Relaxed structures from a DFT study of the etch step (*O)3SiF + HCl(g) + H2O(g) → (*O)2SiClF + *OH + H2O(g) (HCl breaking the Si-O back bond, with H2O as the proton's relay) on amorphous SiO2 with 4.1 OH per nm²

They can include metastable forms, forms that only their symmetry keeps from distorting, and reference structures, such as a clean host or a free molecule. Many lattices were held, and may come from another functional. Learned potentials proposed many of the starting structures, and made any amorphous part.

A slab (1 Cl, 1 F, 14 H, 60 O and 29 Si atoms), relaxed in r2SCAN+rVV10 with the first 34 atoms held:
105
Lattice="12.0481 0 0 -0.1842 12.0409 0 0 0 25" pbc="T T F"
H 6.495 8.504 6
H 1.397 2.37 6.221
H 5.891 4.253 6.189
H 11.44 11.547 6.235
O 0.269 11.591 6.618
O 0.771 2.226 6.933
O 8.161 3.645 7.092
H 10.633 4.226 7.212
Si 6.606 3.958 7.436
Si 6.571 8.685 7.449
Si 0.771 0.764 7.654
O 7.192 10.182 7.744
H 2.94 4.14 7.884
Si 9.444 3.98 8.027
O 5.941 2.668 8.148
O 7.549 7.546 8.092
O 5.076 8.57 8.086
O 2.237 0.405 8.21
O 6.488 5.182 8.481
O 9.145 0.083 8.704
O 11.695 0.874 8.784
O 9.067 5.368 8.81
O 3.884 10.753 8.875
O 9.703 2.679 8.951
Si 7.654 6.183 8.968
Si 7.948 10.878 9.001
Si 3.326 0.06 9.347
Si 10.2 1.178 9.301
Si 4.285 9.267 9.312
O 8.806 9.659 9.647
O 2.968 8.441 9.835
O 6.863 11.426 10.101
O 5.329 9.28 10.562
O 2.308 11.819 10.685
Si 3.016 4.286 9.33
O 3.001 5.884 9.472
O 4.473 1.165 9.66
Si 5.37 2.516 9.675
O 4.395 3.756 9.982
O 1.816 3.564 10.147
O 7.307 6.423 10.534
Si 2.826 7.022 10.571
O 6.535 2.61 10.821
O 10.341 1.085 10.902
Si 9.205 9.47 11.213
O 1.393 6.792 11.286
O 11.737 3.266 11.543
O 10.697 9.972 11.487
O 4.126 7.028 11.578
Si 1.308 3.299 11.668
O 9.001 7.955 11.712
Si 7.106 11.48 11.707
O 9.049 3.175 11.755
Si 10.46 2.357 11.91
Si 4.949 8.419 11.914
Si 7.622 2.43 12.015
Si 7.65 7.098 11.956
Si 2.008 0.272 12.146
O 7.95 0.852 12.075
O 8.187 10.358 12.1
O 1.948 1.904 12.226
O 0.33 11.77 12.36
H 4.787 5.468 12.468
O 6.394 8.002 12.483
O 1.712 4.57 12.622
O 5.856 11.296 12.718
Si 1.166 6.107 12.755
Si 11.447 10.542 12.803
O 5.229 4.722 12.909
O 3.948 9.255 12.851
H 6.152 5.002 13.017
O 7.877 6.038 13.155
O 11.704 6.118 13.341
O 0.253 9.289 13.348
O 2.752 11.609 13.278
O 10.717 1.816 13.399
O 7.224 2.773 13.561
O 1.969 7.15 13.719
O 10.376 11.185 13.863
Si 3.348 10.264 13.975
Si 1.163 8.418 14.384
Si 5.946 11.264 14.37
Si 10.375 0.654 14.468
H 4.891 4.602 14.473
H 8.036 10.459 14.57
Si 8.2 6.478 14.728
O 9.678 7.151 14.698
Si 7.463 1.792 14.846
Si 11.168 6.546 14.847
O 6.264 0.729 14.92
O 8.823 0.911 14.863
O 2.274 9.471 14.898
O 7.136 10.268 14.862
O 4.567 10.679 14.937
H 7.064 8.419 15.132
O 7.091 7.466 15.319
O 0.121 7.719 15.41
O 8.315 5.135 15.62
O 11.368 0.72 15.734
Cl 4.855 4.5 15.81
O 11.174 5.262 15.825
H 7.506 4.715 15.947
H 10.288 4.954 16.069
H 11.531 1.557 16.175
F 7.459 2.659 16.155

A slab (1 Cl, 1 F, 14 H, 60 O and 29 Si atoms), relaxed in r2SCAN+rVV10 with the first 34 atoms held:
105
Lattice="12.0481 0 0 -0.1842 12.0409 0 0 0 25" pbc="T T F"
H 6.495 8.504 6
H 1.397 2.37 6.221
H 5.891 4.253 6.189
H 11.44 11.547 6.235
O 0.269 11.591 6.618
O 0.771 2.226 6.933
O 8.161 3.645 7.092
H 10.633 4.226 7.212
Si 6.606 3.958 7.436
Si 6.571 8.685 7.449
Si 0.771 0.764 7.654
O 7.192 10.182 7.744
H 2.94 4.14 7.884
Si 9.444 3.98 8.027
O 5.941 2.668 8.148
O 7.549 7.546 8.092
O 5.076 8.57 8.086
O 2.237 0.405 8.21
O 6.488 5.182 8.481
O 9.145 0.083 8.704
O 11.695 0.874 8.784
O 9.067 5.368 8.81
O 3.884 10.753 8.875
O 9.703 2.679 8.951
Si 7.654 6.183 8.968
Si 7.948 10.878 9.001
Si 3.326 0.06 9.347
Si 10.2 1.178 9.301
Si 4.285 9.267 9.312
O 8.806 9.659 9.647
O 2.968 8.441 9.835
O 6.863 11.426 10.101
O 5.329 9.28 10.562
O 2.308 11.819 10.685
Si 3.001 4.299 9.329
O 3.002 5.895 9.457
O 4.473 1.172 9.667
Si 5.355 2.531 9.66
O 4.382 3.768 9.986
O 1.809 3.586 10.161
O 7.313 6.415 10.534
Si 2.839 7.021 10.573
O 6.541 2.711 10.781
O 10.38 1.118 10.902
Si 9.205 9.48 11.216
O 1.403 6.79 11.281
O 10.691 10.004 11.486
O 11.759 3.287 11.594
O 4.143 7.01 11.575
Si 1.329 3.315 11.693
O 9.006 7.962 11.705
Si 7.116 11.499 11.708
O 9.083 3.196 11.824
O 7.991 0.889 11.872
Si 7.662 2.432 11.909
Si 4.966 8.401 11.91
Si 10.499 2.354 11.953
Si 7.668 7.083 11.96
O 8.178 10.364 12.105
Si 2.023 0.28 12.151
O 1.98 1.916 12.227
O 0.344 11.788 12.375
H 4.993 4.96 12.488
O 6.409 7.986 12.484
O 1.739 4.589 12.643
Si 1.176 6.126 12.757
O 3.983 9.263 12.841
Si 11.435 10.575 12.809
O 5.921 11.425 12.793
O 5.018 4.2 13.088
O 7.929 6.02 13.139
O 11.718 6.142 13.345
O 0.243 9.316 13.347
O 2.789 11.622 13.266
O 10.754 1.794 13.433
O 7.035 2.753 13.445
H 6.215 3.425 13.399
O 1.98 7.179 13.712
H 4.683 4.494 13.947
O 10.354 11.207 13.855
Si 3.385 10.275 13.965
Si 10.14 0.657 14.422
O 8.541 0.9 14.395
Si 1.169 8.452 14.371
Si 5.993 11.288 14.45
H 8.04 10.389 14.559
Si 8.247 6.425 14.712
O 9.697 7.161 14.708
Si 11.195 6.572 14.86
O 2.29 9.496 14.875
O 7.147 10.225 14.886
O 4.596 10.662 14.939
Si 7.325 1.893 15.036
O 6.232 0.698 15.148
H 7.046 8.304 15.174
O 7.092 7.348 15.334
O 0.143 7.754 15.41
O 8.432 5.068 15.571
O 10.792 0.739 15.893
Cl 5.862 3.361 15.883
H 7.645 4.631 15.942
O 11.249 5.305 15.85
H 10.384 4.912 16.042
F 8.305 2.38 16.224
H 10.432 1.396 16.495

A slab (1 Cl, 1 F, 14 H, 60 O and 29 Si atoms), relaxed in r2SCAN+rVV10 with the first 34 atoms held:
105
Lattice="12.0481 0 0 -0.1842 12.0409 0 0 0 25" pbc="T T F"
H 6.495 8.504 6
H 1.397 2.37 6.221
H 5.891 4.253 6.189
H 11.44 11.547 6.235
O 0.269 11.591 6.618
O 0.771 2.226 6.933
O 8.161 3.645 7.092
H 10.633 4.226 7.212
Si 6.606 3.958 7.436
Si 6.571 8.685 7.449
Si 0.771 0.764 7.654
O 7.192 10.182 7.744
H 2.94 4.14 7.884
Si 9.444 3.98 8.027
O 5.941 2.668 8.148
O 7.549 7.546 8.092
O 5.076 8.57 8.086
O 2.237 0.405 8.21
O 6.488 5.182 8.481
O 9.145 0.083 8.704
O 11.695 0.874 8.784
O 9.067 5.368 8.81
O 3.884 10.753 8.875
O 9.703 2.679 8.951
Si 7.654 6.183 8.968
Si 7.948 10.878 9.001
Si 3.326 0.06 9.347
Si 10.2 1.178 9.301
Si 4.285 9.267 9.312
O 8.806 9.659 9.647
O 2.968 8.441 9.835
O 6.863 11.426 10.101
O 5.329 9.28 10.562
O 2.308 11.819 10.685
Si 2.928 4.264 9.351
O 2.939 5.864 9.501
Si 5.341 2.529 9.648
O 4.48 1.154 9.659
O 4.304 3.714 9.999
O 1.703 3.564 10.183
O 7.325 6.486 10.509
Si 2.834 7.024 10.589
O 6.57 2.707 10.68
O 10.252 1.023 10.905
Si 9.284 9.544 11.194
O 1.429 6.811 11.359
O 10.836 9.89 11.398
O 4.152 7.025 11.572
Si 1.268 3.24 11.729
Si 7.16 11.553 11.713
O 11.711 3.038 11.795
O 8.987 8.072 11.762
O 9.033 3.131 11.881
Si 7.695 7.118 11.933
Si 4.986 8.407 11.911
Si 10.353 2.185 12.04
Si 7.494 2.579 12.014
O 8.419 10.601 12.06
Si 2.064 0.271 12.16
O 7.702 0.99 12.183
O 2.044 1.899 12.252
O 0.372 11.781 12.327
O 6.412 7.952 12.506
O 1.654 4.535 12.654
Si 11.643 10.419 12.694
Si 1.182 6.089 12.801
O 6.009 11.089 12.762
H 4.724 5.641 12.944
O 4.012 9.224 12.897
O 8.062 5.979 12.99
O 0.596 9.224 13.103
O 6.831 3.203 13.331
O 2.818 11.598 13.278
H 6.126 3.909 13.351
O 11.705 6.18 13.354
O 10.373 1.487 13.495
O 5.069 5.106 13.674
O 2.03 7.046 13.826
O 10.648 10.877 13.9
Si 3.443 10.279 13.995
H 5.468 5.737 14.295
Si 1.288 8.419 14.342
Si 6.176 10.926 14.386
H 7.991 9.632 14.486
Si 10.754 0.328 14.562
Si 8.346 6.092 14.59
H 8.152 3.902 14.732
O 9.658 7.031 14.823
O 7.074 9.618 14.788
Si 11.226 6.619 14.876
O 2.378 9.464 14.924
O 4.678 10.717 14.943
O 7.035 0.196 15.047
O 8.68 4.61 15.142
O 0.155 0.602 15.228
O 7.043 6.724 15.322
H 6.914 7.686 15.268
O 0.095 7.905 15.317
O 9.599 0.302 15.69
H 0.304 1.401 15.739
O 11.457 5.411 15.924
H 10.707 4.806 15.996
Si 8.1 0.45 16.233
Cl 7.792 2.261 17.043
F 7.706 11.416 17.366

A slab (1 Cl, 1 F, 14 H, 60 O and 29 Si atoms), relaxed in r2SCAN+rVV10 with the first 34 atoms held:
105
Lattice="12.0481 0 0 -0.1842 12.0409 0 0 0 25" pbc="T T F"
H 6.495 8.504 6
H 1.397 2.37 6.221
H 5.891 4.253 6.189
H 11.44 11.547 6.235
O 0.269 11.591 6.618
O 0.771 2.226 6.933
O 8.161 3.645 7.092
H 10.633 4.226 7.212
Si 6.606 3.958 7.436
Si 6.571 8.685 7.449
Si 0.771 0.764 7.654
O 7.192 10.182 7.744
H 2.94 4.14 7.884
Si 9.444 3.98 8.027
O 5.941 2.668 8.148
O 7.549 7.546 8.092
O 5.076 8.57 8.086
O 2.237 0.405 8.21
O 6.488 5.182 8.481
O 9.145 0.083 8.704
O 11.695 0.874 8.784
O 9.067 5.368 8.81
O 3.884 10.753 8.875
O 9.703 2.679 8.951
Si 7.654 6.183 8.968
Si 7.948 10.878 9.001
Si 3.326 0.06 9.347
Si 10.2 1.178 9.301
Si 4.285 9.267 9.312
O 8.806 9.659 9.647
O 2.968 8.441 9.835
O 6.863 11.426 10.101
O 5.329 9.28 10.562
O 2.308 11.819 10.685
Si 2.929 4.264 9.351
O 2.938 5.864 9.501
Si 5.341 2.529 9.648
O 4.479 1.155 9.659
O 4.306 3.714 10
O 1.704 3.562 10.182
O 7.327 6.484 10.51
Si 2.834 7.024 10.589
O 6.573 2.706 10.678
O 10.251 1.023 10.905
Si 9.283 9.543 11.194
O 1.429 6.81 11.359
O 10.835 9.887 11.398
O 4.152 7.024 11.571
Si 1.268 3.239 11.728
Si 7.16 11.554 11.712
O 11.71 3.039 11.791
O 8.986 8.072 11.764
O 9.033 3.131 11.884
Si 7.695 7.116 11.935
Si 4.985 8.407 11.911
Si 10.353 2.184 12.04
Si 7.493 2.58 12.015
O 8.418 10.601 12.06
Si 2.063 0.268 12.161
O 7.701 0.991 12.185
O 2.041 1.897 12.253
O 0.372 11.775 12.326
O 6.412 7.95 12.505
O 1.657 4.533 12.653
Si 11.643 10.414 12.695
Si 1.184 6.087 12.801
O 6.006 11.089 12.757
H 4.727 5.66 12.949
O 4.012 9.223 12.897
O 8.064 5.979 12.994
O 0.593 9.218 13.107
O 6.825 3.206 13.328
H 6.126 3.917 13.347
O 2.817 11.595 13.278
O 11.707 6.174 13.355
O 10.38 1.486 13.494
O 5.085 5.129 13.676
O 2.032 7.043 13.827
O 10.648 10.874 13.901
Si 3.442 10.277 13.997
H 5.488 5.762 14.293
Si 1.288 8.414 14.344
Si 6.174 10.927 14.381
H 7.986 9.631 14.461
Si 10.759 0.326 14.561
Si 8.344 6.09 14.595
H 8.135 3.901 14.734
O 9.662 7.019 14.83
O 7.074 9.619 14.78
Si 11.23 6.609 14.878
O 2.377 9.461 14.925
O 4.678 10.717 14.942
O 7.038 0.196 15.039
O 8.662 4.606 15.149
O 0.162 0.595 15.226
O 7.045 6.737 15.322
H 6.924 7.7 15.267
O 0.098 7.895 15.321
O 9.604 0.306 15.689
H 0.311 1.39 15.743
O 11.465 5.396 15.921
H 10.713 4.794 15.998
Si 8.103 0.428 16.231
Cl 7.784 2.221 17.079
F 7.714 11.361 17.331

A slab (1 Cl, 1 F, 14 H, 60 O and 29 Si atoms), relaxed in r2SCAN+rVV10 with the first 34 atoms held:
105
Lattice="12.0481 0 0 -0.1842 12.0409 0 0 0 25" pbc="T T F"
H 6.495 8.504 6
H 1.397 2.37 6.221
H 5.891 4.253 6.189
H 11.44 11.547 6.235
O 0.269 11.591 6.618
O 0.771 2.226 6.933
O 8.161 3.645 7.092
H 10.633 4.226 7.212
Si 6.606 3.958 7.436
Si 6.571 8.685 7.449
Si 0.771 0.764 7.654
O 7.192 10.182 7.744
H 2.94 4.14 7.884
Si 9.444 3.98 8.027
O 5.941 2.668 8.148
O 7.549 7.546 8.092
O 5.076 8.57 8.086
O 2.237 0.405 8.21
O 6.488 5.182 8.481
O 9.145 0.083 8.704
O 11.695 0.874 8.784
O 9.067 5.368 8.81
O 3.884 10.753 8.875
O 9.703 2.679 8.951
Si 7.654 6.183 8.968
Si 7.948 10.878 9.001
Si 3.326 0.06 9.347
Si 10.2 1.178 9.301
Si 4.285 9.267 9.312
O 8.806 9.659 9.647
O 2.968 8.441 9.835
O 6.863 11.426 10.101
O 5.329 9.28 10.562
O 2.308 11.819 10.685
Si 3.02 4.298 9.328
O 3.049 5.895 9.466
O 4.474 1.159 9.655
Si 5.361 2.511 9.662
O 4.384 3.742 9.993
O 1.801 3.607 10.141
O 7.302 6.466 10.513
Si 2.842 7.023 10.569
O 6.535 2.612 10.784
O 10.341 1.098 10.902
O 1.383 6.793 11.234
Si 9.172 9.482 11.225
O 11.723 3.291 11.525
O 10.64 10.043 11.508
O 4.109 7.039 11.615
O 9.034 3.182 11.744
Si 1.292 3.325 11.658
O 8.999 7.97 11.748
Si 7.081 11.505 11.709
Si 10.45 2.377 11.905
Si 4.975 8.411 11.928
Si 7.605 2.442 11.985
Si 7.675 7.056 11.961
Si 1.99 0.297 12.132
O 7.958 0.866 12.065
O 8.121 10.341 12.113
O 1.952 1.933 12.201
O 0.297 11.838 12.341
O 6.396 7.914 12.529
O 1.677 4.602 12.618
Si 1.128 6.141 12.705
O 5.823 11.364 12.714
Si 11.39 10.639 12.81
O 4.004 9.266 12.887
O 8.015 5.879 12.992
H 4.469 5.83 13.274
O 11.658 6.171 13.281
O 2.719 11.61 13.257
O 10.738 1.853 13.393
O 0.206 9.389 13.354
O 7.079 2.809 13.476
O 1.902 7.21 13.67
O 10.327 11.283 13.877
O 4.667 5.196 13.981
Si 3.351 10.29 13.972
H 7.861 10.234 14.248
Si 1.113 8.482 14.347
H 5.504 5.475 14.402
Si 5.923 11.341 14.376
Si 10.298 0.759 14.486
Si 8.53 5.583 14.5
O 9.23 4.124 14.629
Si 7.372 1.914 14.813
O 6.206 0.812 14.925
O 8.757 1.08 14.868
Si 11.255 6.479 14.859
O 9.652 6.7 14.917
O 2.259 9.489 14.877
O 7.135 10.396 14.861
O 4.531 10.766 14.947
H 3.609 5.065 14.994
H 10.082 4.106 15.099
O 7.168 5.683 15.39
O 0.045 7.79 15.364
O 11.27 0.99 15.754
O 11.568 5.172 15.769
H 0.455 4.924 15.888
Cl 2.72 4.874 16.046
F 7.224 2.846 16.079
H 7.113 5.099 16.154
H 11.13 0.5 16.566

A slab (1 Cl, 1 F, 14 H, 60 O and 29 Si atoms), relaxed in r2SCAN+rVV10 with the first 34 atoms held:
105
Lattice="12.0481 0 0 -0.1842 12.0409 0 0 0 25" pbc="T T F"
H 6.495 8.504 6
H 1.397 2.37 6.221
H 5.891 4.253 6.189
H 11.44 11.547 6.235
O 0.269 11.591 6.618
O 0.771 2.226 6.933
O 8.161 3.645 7.092
H 10.633 4.226 7.212
Si 6.606 3.958 7.436
Si 6.571 8.685 7.449
Si 0.771 0.764 7.654
O 7.192 10.182 7.744
H 2.94 4.14 7.884
Si 9.444 3.98 8.027
O 5.941 2.668 8.148
O 7.549 7.546 8.092
O 5.076 8.57 8.086
O 2.237 0.405 8.21
O 6.488 5.182 8.481
O 9.145 0.083 8.704
O 11.695 0.874 8.784
O 9.067 5.368 8.81
O 3.884 10.753 8.875
O 9.703 2.679 8.951
Si 7.654 6.183 8.968
Si 7.948 10.878 9.001
Si 3.326 0.06 9.347
Si 10.2 1.178 9.301
Si 4.285 9.267 9.312
O 8.806 9.659 9.647
O 2.968 8.441 9.835
O 6.863 11.426 10.101
O 5.329 9.28 10.562
O 2.308 11.819 10.685
Si 3.014 4.294 9.327
O 3.008 5.891 9.446
O 4.473 1.165 9.661
Si 5.364 2.518 9.67
O 4.385 3.752 9.989
O 1.81 3.587 10.154
O 7.333 6.422 10.538
Si 2.851 7.016 10.563
O 6.523 2.629 10.82
O 10.33 1.082 10.904
Si 9.206 9.482 11.214
O 1.402 6.775 11.26
O 11.731 3.255 11.542
O 10.69 10.01 11.494
O 4.137 7.016 11.565
Si 1.3 3.298 11.668
O 9.012 7.97 11.723
Si 7.098 11.478 11.705
O 9.041 3.171 11.769
Si 10.451 2.348 11.919
Si 4.957 8.393 11.906
Si 7.607 2.441 12.013
Si 7.665 7.092 11.967
Si 2.018 0.274 12.149
O 7.92 0.859 12.086
O 8.188 10.369 12.1
O 1.962 1.911 12.223
O 0.34 11.786 12.383
O 6.406 7.995 12.484
O 1.687 4.564 12.644
Si 1.166 6.115 12.727
O 5.845 11.269 12.705
O 3.948 9.234 12.841
Si 11.418 10.585 12.82
O 7.963 6.061 13.169
O 11.7 6.115 13.331
O 2.777 11.61 13.269
O 10.712 1.827 13.41
O 0.202 9.312 13.372
O 7.156 2.791 13.543
O 1.943 7.168 13.702
O 10.351 11.243 13.869
Si 3.359 10.252 13.957
Si 1.145 8.444 14.371
Si 5.945 11.238 14.355
Si 10.347 0.707 14.522
H 8.06 10.507 14.571
Si 7.393 1.797 14.823
Si 8.195 6.437 14.75
O 6.217 0.713 14.88
O 8.779 0.982 14.875
Si 11.255 6.493 14.871
O 9.726 6.946 14.931
O 2.267 9.481 14.879
O 7.163 10.282 14.85
O 4.58 10.633 14.931
H 7.137 8.45 15.101
O 7.148 7.502 15.316
O 0.134 7.726 15.418
H 7.302 4.536 15.607
H 0.114 4.566 15.638
O 8.093 5.082 15.639
O 11.301 0.848 15.789
O 11.443 5.177 15.823
F 7.218 2.703 16.104
H 10.905 1.127 16.653
H 8.934 4.61 17.111
H 10.451 4.683 17.279
O 9.643 4.434 17.771
H 9.713 3.201 18.004
Cl 9.844 1.723 18.282

A slab (1 Cl, 1 F, 14 H, 60 O and 29 Si atoms), relaxed in r2SCAN+rVV10 with the first 34 atoms held:
105
Lattice="12.0481 0 0 -0.1842 12.0409 0 0 0 25" pbc="T T F"
H 6.495 8.504 6
H 1.397 2.37 6.221
H 5.891 4.253 6.189
H 11.44 11.547 6.235
O 0.269 11.591 6.618
O 0.771 2.226 6.933
O 8.161 3.645 7.092
H 10.633 4.226 7.212
Si 6.606 3.958 7.436
Si 6.571 8.685 7.449
Si 0.771 0.764 7.654
O 7.192 10.182 7.744
H 2.94 4.14 7.884
Si 9.444 3.98 8.027
O 5.941 2.668 8.148
O 7.549 7.546 8.092
O 5.076 8.57 8.086
O 2.237 0.405 8.21
O 6.488 5.182 8.481
O 9.145 0.083 8.704
O 11.695 0.874 8.784
O 9.067 5.368 8.81
O 3.884 10.753 8.875
O 9.703 2.679 8.951
Si 7.654 6.183 8.968
Si 7.948 10.878 9.001
Si 3.326 0.06 9.347
Si 10.2 1.178 9.301
Si 4.285 9.267 9.312
O 8.806 9.659 9.647
O 2.968 8.441 9.835
O 6.863 11.426 10.101
O 5.329 9.28 10.562
O 2.308 11.819 10.685
Si 3.012 4.296 9.326
O 3.036 5.893 9.454
O 4.475 1.157 9.658
Si 5.357 2.513 9.66
O 4.375 3.739 9.993
O 1.791 3.602 10.134
O 7.312 6.455 10.519
Si 2.856 7.019 10.564
O 6.534 2.617 10.779
O 10.347 1.108 10.904
O 1.4 6.795 11.244
Si 9.173 9.479 11.227
O 10.642 10.039 11.524
O 11.73 3.294 11.552
O 4.127 7.035 11.587
Si 1.3 3.323 11.659
O 9.007 7.965 11.741
Si 7.092 11.507 11.705
O 9.033 3.191 11.751
Si 10.449 2.383 11.914
Si 4.99 8.384 11.918
Si 7.605 2.448 11.978
Si 7.685 7.047 11.968
Si 1.985 0.293 12.129
O 7.962 0.871 12.052
O 8.122 10.342 12.113
O 1.959 1.923 12.182
O 0.303 11.819 12.376
O 6.417 7.924 12.527
O 1.725 4.593 12.608
Si 1.178 6.128 12.71
O 5.831 11.386 12.72
Si 11.375 10.631 12.838
O 4.046 9.255 12.902
O 8.018 5.894 13.025
O 11.718 6.12 13.309
O 2.733 11.608 13.251
O 10.706 1.859 13.407
O 0.177 9.374 13.403
O 7.049 2.798 13.464
O 1.934 7.211 13.678
Si 3.352 10.274 13.946
O 10.303 11.288 13.884
Si 1.118 8.463 14.361
H 7.93 10.362 14.425
Si 5.917 11.352 14.366
Si 10.28 0.762 14.511
Si 8.494 5.684 14.569
O 9.081 4.177 14.741
O 8.712 1.051 14.845
Si 7.37 1.943 14.816
O 6.157 0.839 14.93
Si 11.292 6.433 14.873
O 9.71 6.734 14.898
O 2.268 9.489 14.872
O 7.091 10.395 14.9
O 4.508 10.803 14.951
H 9.889 4.132 15.279
H 6.681 6.676 15.43
O 0.104 7.729 15.399
Cl 1.673 2.672 15.541
O 7.245 5.911 15.565
H 4.671 1.303 15.829
H 11.967 1.425 15.833
H 0.305 4.623 15.825
O 11.523 5.123 15.805
O 11.133 0.918 15.857
H 2.93 1.886 16.016
F 7.162 2.818 16.099
H 3.642 0.293 16.382
O 3.871 1.235 16.405

A slab (1 Cl, 1 F, 14 H, 60 O and 29 Si atoms), relaxed in r2SCAN+rVV10 with the first 34 atoms held:
105
Lattice="12.0481 0 0 -0.1842 12.0409 0 0 0 25" pbc="T T F"
H 6.495 8.504 6
H 1.397 2.37 6.221
H 5.891 4.253 6.189
H 11.44 11.547 6.235
O 0.269 11.591 6.618
O 0.771 2.226 6.933
O 8.161 3.645 7.092
H 10.633 4.226 7.212
Si 6.606 3.958 7.436
Si 6.571 8.685 7.449
Si 0.771 0.764 7.654
O 7.192 10.182 7.744
H 2.94 4.14 7.884
Si 9.444 3.98 8.027
O 5.941 2.668 8.148
O 7.549 7.546 8.092
O 5.076 8.57 8.086
O 2.237 0.405 8.21
O 6.488 5.182 8.481
O 9.145 0.083 8.704
O 11.695 0.874 8.784
O 9.067 5.368 8.81
O 3.884 10.753 8.875
O 9.703 2.679 8.951
Si 7.654 6.183 8.968
Si 7.948 10.878 9.001
Si 3.326 0.06 9.347
Si 10.2 1.178 9.301
Si 4.285 9.267 9.312
O 8.806 9.659 9.647
O 2.968 8.441 9.835
O 6.863 11.426 10.101
O 5.329 9.28 10.562
O 2.308 11.819 10.685
Si 3.013 4.287 9.327
O 3.003 5.885 9.47
O 4.473 1.162 9.657
Si 5.366 2.513 9.672
O 4.389 3.751 9.981
O 1.807 3.571 10.136
O 7.309 6.424 10.533
Si 2.823 7.022 10.568
O 6.534 2.593 10.812
O 10.334 1.09 10.903
Si 9.201 9.469 11.214
O 1.384 6.805 11.273
O 11.725 3.283 11.526
O 10.685 9.986 11.5
O 4.121 7.027 11.578
Si 1.296 3.309 11.658
O 8.996 7.955 11.719
Si 7.103 11.479 11.706
O 9.034 3.177 11.757
Si 10.453 2.369 11.903
Si 4.948 8.415 11.913
Si 7.61 2.428 12.013
Si 7.649 7.086 11.96
Si 2.005 0.281 12.144
O 7.945 0.848 12.093
O 8.178 10.352 12.102
O 1.935 1.912 12.206
H 4.788 5.455 12.435
O 0.326 11.782 12.364
O 6.388 7.982 12.493
O 1.698 4.586 12.604
Si 1.158 6.123 12.742
O 5.854 11.281 12.715
O 5.227 4.673 12.81
Si 11.428 10.568 12.815
O 3.95 9.254 12.85
H 6.059 4.992 13.187
O 7.897 6.025 13.156
O 11.698 6.143 13.334
O 2.753 11.614 13.271
O 10.721 1.842 13.393
O 0.228 9.314 13.369
O 7.194 2.766 13.556
O 1.96 7.172 13.705
O 10.353 11.226 13.867
H 4.426 3.858 13.995
Si 3.349 10.272 13.968
Si 1.157 8.437 14.38
Si 5.959 11.219 14.365
Si 10.385 0.699 14.481
H 8.014 10.319 14.468
Si 8.241 6.419 14.728
O 9.69 7.147 14.723
Si 7.443 1.796 14.845
O 7.13 10.188 14.835
O 6.318 0.667 14.935
O 8.857 1.017 14.932
Si 11.191 6.555 14.855
O 2.273 9.483 14.893
O 4.569 10.668 14.937
Cl 3.911 3.135 14.987
H 7.017 8.279 15.184
O 7.089 7.329 15.371
O 0.134 7.733 15.419
O 8.444 5.055 15.575
O 11.413 0.754 15.719
O 11.237 5.271 15.829
H 7.716 4.511 15.895
H 10.358 4.917 16.035
H 11.623 1.598 16.126
F 7.305 2.715 16.124

A slab (1 F, 11 H, 59 O and 29 Si atoms), relaxed in r2SCAN+rVV10 with the first 34 atoms held:
100
Lattice="12.0481 0 0 -0.1842 12.0409 0 0 0 25" pbc="T T F"
H 6.495 8.504 6
H 1.397 2.37 6.221
H 5.891 4.253 6.189
H 11.44 11.547 6.235
O 0.269 11.591 6.618
O 0.771 2.226 6.933
O 8.161 3.645 7.092
H 10.633 4.226 7.212
Si 6.606 3.958 7.436
Si 6.571 8.685 7.449
Si 0.771 0.764 7.654
O 7.192 10.182 7.744
H 2.94 4.14 7.884
Si 9.444 3.98 8.027
O 5.941 2.668 8.148
O 7.549 7.546 8.092
O 5.076 8.57 8.086
O 2.237 0.405 8.21
O 6.488 5.182 8.481
O 9.145 0.083 8.704
O 11.695 0.874 8.784
O 9.067 5.368 8.81
O 3.884 10.753 8.875
O 9.703 2.679 8.951
Si 7.654 6.183 8.968
Si 7.948 10.878 9.001
Si 3.326 0.06 9.347
Si 10.2 1.178 9.301
Si 4.285 9.267 9.312
O 8.806 9.659 9.647
O 2.968 8.441 9.835
O 6.863 11.426 10.101
O 5.329 9.28 10.562
O 2.308 11.819 10.685
Si 3.02 4.3 9.328
O 3.031 5.895 9.46
O 4.471 1.161 9.657
Si 5.36 2.512 9.66
O 4.385 3.745 9.992
O 1.807 3.606 10.151
O 7.309 6.457 10.518
Si 2.86 7.022 10.573
O 6.539 2.607 10.777
O 10.347 1.1 10.903
Si 9.172 9.469 11.223
O 1.409 6.792 11.266
O 11.727 3.294 11.532
O 10.643 10.03 11.506
O 4.133 7.036 11.59
O 9.037 3.177 11.748
Si 1.295 3.321 11.664
O 9.004 7.958 11.747
Si 7.086 11.498 11.708
Si 10.455 2.377 11.908
Si 4.98 8.397 11.925
Si 7.609 2.437 11.977
Si 7.67 7.052 11.971
Si 1.994 0.291 12.132
O 7.964 0.86 12.063
O 8.125 10.335 12.112
O 1.95 1.927 12.211
O 0.305 11.82 12.345
O 6.415 7.947 12.522
O 1.689 4.583 12.645
Si 1.164 6.131 12.729
O 5.83 11.363 12.718
Si 11.396 10.621 12.806
O 4.005 9.261 12.881
O 7.991 5.891 13.025
O 11.695 6.155 13.315
O 0.214 9.367 13.347
O 2.73 11.613 13.258
O 10.753 1.842 13.392
O 7.064 2.798 13.464
O 1.926 7.188 13.719
O 10.337 11.268 13.876
Si 3.364 10.288 13.962
H 7.788 10.11 14.193
Si 1.131 8.482 14.35
Si 5.934 11.336 14.377
Si 10.303 0.745 14.477
Si 8.528 5.633 14.534
O 9.24 4.166 14.581
Si 7.376 1.911 14.799
O 6.215 0.805 14.938
O 8.769 1.095 14.862
Si 11.253 6.513 14.863
O 9.666 6.765 14.878
O 2.268 9.499 14.877
O 7.166 10.419 14.861
O 4.539 10.764 14.945
H 10.007 4.097 15.169
O 0.07 7.802 15.386
O 7.313 5.781 15.585
O 11.268 0.965 15.759
O 11.517 5.231 15.84
H 7.021 4.966 16.004
F 7.222 2.864 16.053
H 0.361 5.016 16.124
H 11.143 0.412 16.533
